Relaxed surfaces of Sr2RuSi (R3m)

Miller indices refer to the conventional cell with roughly a = 4.1 Å, c = 25.0 Å. A slab's termination, or an adsorbate's site, needn't be the most stable one. Unless it was free, the lattice is the bulk crystal's, which may come from another functional.

A (0001) slab (2 Ru, 2 Si and 4 Sr atoms), relaxed in r2SCAN+rVV10 with the first 2 atoms held:
8
Lattice="4.1094 0 0 -2.0547 3.5588 0 0 0 28.2328" pbc="T T F"
Sr 0 0 12.126
Sr 0 2.373 16.107
Sr 0 0 7.808
Ru 2.055 1.186 9.887
Si 0 2.373 9.946
Ru 0 0 18.34
Si 2.055 1.186 18.289
Sr 0 2.373 20.425
